Relaxed structures: CaHf0.5Sn0.5O3/CaSnO3 on SrTiO3(001)

Each layer is strained to the substrate's lattice, and an alloy is one ordered cell. In a superlattice, the layers' middles were held while the interfaces relaxed.

A superlattice of the two layers (Ca24Hf6O72Sn18), relaxed in r2SCAN:
120
Lattice="5.524 0 0 0 5.524 0 -0.0656 0 48.0036" pbc="T T T"
Hf 0 0.008 0.009
Sn 2.757 2.773 0.005
O 3.837 1.107 0.418
O 4.427 3.857 0.438
O 0.538 0.194 2.017
Ca 5.457 2.51 2.025
O 2.209 2.959 2.009
Ca 2.813 5.275 1.994
O 3.844 1.091 3.581
O 4.438 3.86 3.602
Sn 5.511 0.004 4.019
Hf 2.749 2.767 4.019
O 1.061 1.672 4.434
O 1.653 4.442 4.456
Ca 2.685 0.261 6.041
O 3.29 2.576 6.028
Ca 0.041 3.022 6.01
O 4.959 5.338 6.022
O 1.072 1.676 7.595
O 1.666 4.431 7.617
Hf 5.5 0 8.032
Sn 2.738 2.762 8.032
O 3.811 1.093 8.446
O 4.404 3.848 8.469
O 0.516 0.189 10.043
O 2.187 2.951 10.037
Ca 2.79 5.266 10.024
Ca 5.436 2.504 10.055
O 3.822 1.086 11.611
O 4.416 3.855 11.633
Sn 5.488 0 12.048
Hf 2.726 2.762 12.048
O 1.037 1.669 12.462
O 1.63 4.438 12.484
Ca 0.017 3.02 14.04
Ca 2.662 0.258 14.071
O 3.266 2.573 14.059
O 4.937 5.335 14.053
O 1.048 1.678 15.626
O 1.641 4.433 15.649
Hf 5.477 0.002 16.064
Sn 2.714 2.764 16.063
O 3.788 1.096 16.48
O 4.38 3.851 16.502
O 0.492 0.193 18.075
Ca 5.409 2.51 18.091
O 2.163 2.951 18.068
Ca 2.768 5.27 18.059
O 3.799 1.092 19.647
O 4.389 3.865 19.671
Sn 5.467 0.008 20.081
Hf 2.698 2.767 20.077
O 1.007 1.68 20.493
O 1.61 4.448 20.505
Ca 2.63 0.258 22.1
O 3.232 2.574 22.09
Ca -0.011 3.03 22.085
O 4.897 5.33 22.087
O 1.024 1.656 23.644
O 1.603 4.416 23.651
Sn 2.698 2.754 24.085
Sn 5.455 5.518 24.08
O 3.782 1.088 24.517
O 4.37 3.853 24.514
O 0.49 0.192 26.074
Ca 5.395 2.488 26.077
O 2.14 2.951 26.076
Ca 2.758 5.249 26.08
O 3.785 1.094 27.642
O 4.37 3.856 27.641
Sn 2.697 2.759 28.069
Sn 5.459 5.521 28.068
O 1.023 1.661 28.498
O 1.608 4.424 28.497
Ca 2.633 0.267 30.062
O 3.253 2.566 30.062
Ca -0.002 3.029 30.062
O 4.903 5.328 30.062
O 1.023 1.664 31.626
O 1.607 4.426 31.626
Sn 5.458 0 32.055
Sn 2.696 2.762 32.055
O 3.785 1.098 32.484
O 4.369 3.86 32.484
O 0.491 0.194 34.049
Ca 5.394 2.492 34.049
O 2.14 2.956 34.049
Ca 2.761 5.254 34.049
O 3.785 1.098 35.613
O 4.369 3.86 35.613
Sn 5.458 0 36.042
Sn 2.696 2.762 36.042
O 1.023 1.664 36.472
O 1.607 4.426 36.472
Ca 2.632 0.27 38.036
O 3.253 2.568 38.036
Ca -0.001 3.032 38.036
O 4.902 5.33 38.036
O 1.023 1.664 39.599
O 1.608 4.425 39.598
Sn 2.697 2.761 40.028
Sn 5.459 5.523 40.027
O 3.786 1.097 40.455
O 4.37 3.858 40.454
O 0.493 0.191 42.018
Ca 5.397 2.489 42.015
O 2.14 2.956 42.02
Ca 2.762 5.253 42.017
O 3.786 1.094 43.579
O 4.373 3.854 43.575
Sn 2.701 2.759 44.013
Sn 5.458 5.518 44.008
O 1.031 1.655 44.442
O 1.606 4.419 44.45
Ca 2.642 0.272 46.005
O 3.262 2.571 46.004
Ca 0.003 3.023 45.992
O 4.924 5.34 46.001
O 1.025 1.689 47.584
O 1.629 4.447 47.598
